Relaxed structures: P63/m Ba4Ta2O9(0001) on P-3m1 CaMg2N2(0001)

2 cells of Ba4Ta2O9(0001) on 6 of CaMg2N2(0001), with [11-20] along [1-100]; the film is strained by +0.5% and +0.5% in the plane and −0.5% along its normal. The learned potential PET-MAD placed the film on the substrate, for up to three pairs of terminations. DFT then relaxed up to 6 Å on each side of the interface, with the rest of the substrate held and the rest of the film rigid, and the same atoms of each slab alone.

The interface (24 Ba, 18 Ca, 36 Mg, 36 N, 54 O and 12 Ta atoms), relaxed in r2SCAN+rVV10:
180
Lattice="0 6.1023 0 -10.5694 0 0 0 0 56" pbc="T T F"
Mg -8.808 1.019 7.328
Mg -5.285 1.019 7.328
Mg -1.761 1.019 7.328
Mg -7.046 4.07 7.328
Mg -3.523 4.07 7.328
Mg 0 4.07 7.328
N -7.046 2.035 7.919
N -3.522 2.035 7.919
N 0.001 2.035 7.919
N -8.807 5.086 7.919
N -5.284 5.086 7.919
N -1.761 5.086 7.919
Ca -10.563 0.004 9.521
Ca -7.04 0.004 9.521
Ca -3.517 0.004 9.521
Ca -8.801 3.055 9.521
Ca -5.278 3.055 9.521
Ca -1.755 3.055 9.521
N -8.807 1.017 11.146
N -5.284 1.017 11.146
N -1.761 1.017 11.146
N -7.045 4.068 11.146
N -3.522 4.068 11.146
N 0.001 4.068 11.146
Mg -7.046 2.034 11.692
Mg -3.523 2.034 11.692
Mg 0.001 2.034 11.692
Mg -8.807 5.085 11.692
Mg -5.284 5.085 11.692
Mg -1.761 5.085 11.692
Mg -8.808 1.017 13.381
Mg -5.285 1.017 13.381
Mg -1.762 1.017 13.381
Mg -7.046 4.068 13.381
Mg -3.523 4.068 13.381
Mg 0 4.068 13.381
N -7.046 2.034 13.939
N -3.523 2.034 13.939
N 0 2.034 13.939
N -8.808 5.085 13.939
N -5.285 5.085 13.939
N -1.762 5.085 13.939
Ca -7.046 0 15.556
Ca -3.523 0 15.556
Ca 0 0 15.556
Ca -8.808 3.051 15.556
Ca -5.285 3.051 15.556
Ca -1.762 3.051 15.556
N -8.808 1.017 17.172
N -5.285 1.017 17.172
N -1.762 1.017 17.172
N -7.046 4.068 17.172
N -3.523 4.068 17.172
N 0 4.068 17.172
Mg -7.046 2.034 17.731
Mg -3.523 2.034 17.731
Mg 0 2.034 17.731
Mg -8.808 5.085 17.731
Mg -5.285 5.085 17.731
Mg -1.762 5.085 17.731
Mg -8.806 1.007 19.437
Mg -5.261 0.962 19.411
Mg -7.071 4.082 19.389
Mg -3.489 4.089 19.439
Mg -0.03 4.099 19.422
Mg -1.763 1.02 19.489
N -7.04 2.021 19.95
N -3.537 2.043 19.975
N -10.551 2.057 19.984
N -8.805 5.088 19.98
N -5.292 5.068 19.994
N -1.767 5.092 20.023
Ca -5.351 2.989 21.329
Ca -8.892 3.16 21.492
Ca -10.533 0.005 21.735
Ca -1.681 3.069 21.679
Ca -6.971 5.986 21.67
Ca -3.463 6.084 21.815
N -7.078 4.035 22.985
N -1.655 0.991 23.103
N -10.506 4.011 23.116
N -5.249 1.559 23.232
N -8.851 0.841 23.734
Mg -7.331 2.125 23.672
N -3.309 4.112 23.725
Mg -5.269 3.641 23.924
Mg -3.163 2.01 23.976
Mg -0.059 2.097 24.037
Mg -8.776 4.805 23.977
Mg -1.493 5.14 24.062
Ba -5.467 0.238 25.223
O -5.689 3.912 25.854
O -3.325 1.364 26.045
O -8.477 4.16 26.021
O -0.608 2.154 26.2
O -1.209 5.445 26.156
Ba -9.033 0.582 26.581
O -6.83 1.706 26.695
Ba -3.311 3.917 26.697
Ta -1.758 0.919 27.04
Ta -7.059 3.534 27.107
O -7.495 5.192 28.436
Ba -0.011 3.857 28.461
O -2.854 5.866 28.513
O -0.314 0.552 28.572
O -2.265 2.337 28.557
O -5.563 3.502 28.597
O -8.217 2.688 28.662
Ba -5.354 0.843 28.817
Ta -1.815 0.852 30.038
Ta -7.13 3.906 30.04
Ba -8.876 0.859 30.492
Ba -3.591 3.91 30.492
O -3.467 1.297 30.888
O -0.651 2.055 30.904
O -6.647 2.277 30.881
O -8.752 4.348 30.888
O -5.936 5.106 30.904
O -1.362 5.328 30.881
Ba -5.349 0.861 32.644
Ba -0.064 3.912 32.644
O -7.234 0.429 34.394
O -9.338 2.498 34.407
O -4.767 2.72 34.383
O -1.949 3.48 34.394
O -4.054 5.55 34.407
O -10.052 5.772 34.383
Ba -1.827 0.863 34.795
Ba -7.112 3.914 34.795
Ta -8.87 0.864 35.241
Ta -3.585 3.915 35.241
Ba -5.348 0.859 36.726
O -10.39 1.153 36.725
O -7.848 2.029 36.726
O -3.085 2.448 36.725
Ba -0.063 3.91 36.726
O -5.105 4.204 36.725
O -2.564 5.08 36.726
O -8.369 5.499 36.725
Ta -8.872 0.863 38.211
Ta -3.587 3.914 38.211
Ba -1.826 0.863 38.656
Ba -7.111 3.914 38.656
O -9.34 2.497 39.046
O -4.055 5.548 39.046
O -7.235 0.425 39.056
O -4.767 2.719 39.069
O -1.95 3.476 39.056
O -10.052 5.77 39.069
Ba -5.351 0.862 40.808
Ba -0.066 3.913 40.808
O -0.652 2.052 42.544
O -5.936 5.103 42.544
O -3.468 1.296 42.562
O -6.648 2.274 42.573
O -8.752 4.347 42.562
O -1.363 5.325 42.573
Ba -8.877 0.857 42.962
Ba -3.593 3.908 42.962
Ta -1.831 0.857 43.406
Ta -7.116 3.909 43.406
Ba -0.067 3.919 44.8
O -0.298 0.539 44.899
O -2.266 2.308 44.926
O -8.167 2.747 44.872
O -5.619 3.649 44.897
O -7.675 5.387 44.859
O -2.837 5.798 44.915
Ba -5.351 0.86 45.075
Ta -1.828 0.829 46.396
Ta -7.146 3.938 46.376
Ba -8.715 0.873 46.751
Ba -3.783 3.894 46.874
O -6.059 5.218 47.148
O -3.406 1.329 47.201
O -6.614 2.355 47.177
O -8.859 4.299 47.232
O -1.462 5.224 47.254
O -0.545 1.913 47.378
Ba -0.112 3.888 48.697

The strained slab of P63/m Ba4Ta2O9(0001) alone (24 Ba, 54 O and 12 Ta atoms), relaxed in r2SCAN+rVV10:
90
Lattice="0 6.1023 0 -10.5694 0 0 0 0 38.4" pbc="T T F"
Ba -5.405 0.804 7.235
O -5.829 4.921 8.53
O -3.586 1.237 8.702
O -6.755 2.141 8.68
O -8.692 4.359 8.711
O -1.34 5.391 8.746
O -0.775 2.15 8.776
Ba -9.078 0.821 9.084
Ba -3.433 3.907 9.206
Ta -7.118 3.857 9.521
Ta -1.868 0.871 9.552
Ba -0.071 3.896 10.874
O -0.339 0.579 11.034
O -8.13 2.732 11.011
O -5.588 3.58 11.02
O -7.552 5.346 10.988
O -2.385 2.322 11.07
O -2.886 5.79 11.059
Ba -5.35 0.865 11.15
Ta -1.83 0.848 12.531
Ta -7.121 3.903 12.509
Ba -8.879 0.85 12.966
Ba -3.595 3.902 12.966
O -3.471 1.289 13.361
O -0.654 2.046 13.378
O -6.65 2.269 13.355
O -8.755 4.34 13.361
O -5.939 5.097 13.378
O -1.366 5.32 13.355
Ba -5.352 0.853 15.117
Ba -0.067 3.904 15.117
O -7.237 0.42 16.867
O -9.341 2.49 16.881
O -4.771 2.712 16.857
O -1.952 3.471 16.867
O -4.057 5.541 16.881
O -10.055 5.763 16.857
Ba -1.83 0.855 17.269
Ba -7.115 3.906 17.269
Ta -8.873 0.856 17.715
Ta -3.588 3.907 17.715
Ba -5.351 0.85 19.2
O -10.393 1.144 19.199
O -7.852 2.021 19.2
O -3.088 2.44 19.199
Ba -0.067 3.901 19.2
O -5.108 4.196 19.199
O -2.567 5.072 19.2
O -8.373 5.491 19.199
Ta -8.875 0.855 20.685
Ta -3.59 3.906 20.685
Ba -1.829 0.855 21.13
Ba -7.114 3.906 21.13
O -7.238 0.417 21.53
O -9.343 2.489 21.52
O -4.77 2.711 21.543
O -1.954 3.468 21.53
O -4.059 5.54 21.52
O -10.055 5.762 21.543
Ba -5.354 0.853 23.282
Ba -0.069 3.904 23.282
O -3.471 1.288 25.036
O -0.655 2.043 25.017
O -6.651 2.265 25.047
O -8.756 4.339 25.036
O -5.939 5.094 25.017
O -1.366 5.317 25.047
Ba -8.881 0.848 25.436
Ba -3.596 3.899 25.436
Ta -1.834 0.849 25.88
Ta -7.119 3.9 25.88
O -8.17 2.739 27.346
Ba -0.07 3.911 27.273
O -7.678 5.379 27.333
O -0.301 0.531 27.373
O -2.269 2.299 27.4
O -5.622 3.64 27.37
O -2.84 5.79 27.388
Ba -5.354 0.852 27.549
Ta -7.149 3.929 28.85
Ta -1.831 0.82 28.869
Ba -8.719 0.865 29.225
Ba -3.786 3.885 29.348
O -6.062 5.21 29.622
O -3.409 1.32 29.674
O -6.617 2.347 29.651
O -8.862 4.291 29.706
O -1.466 5.216 29.728
O -0.548 1.905 29.852
Ba -0.115 3.88 31.171
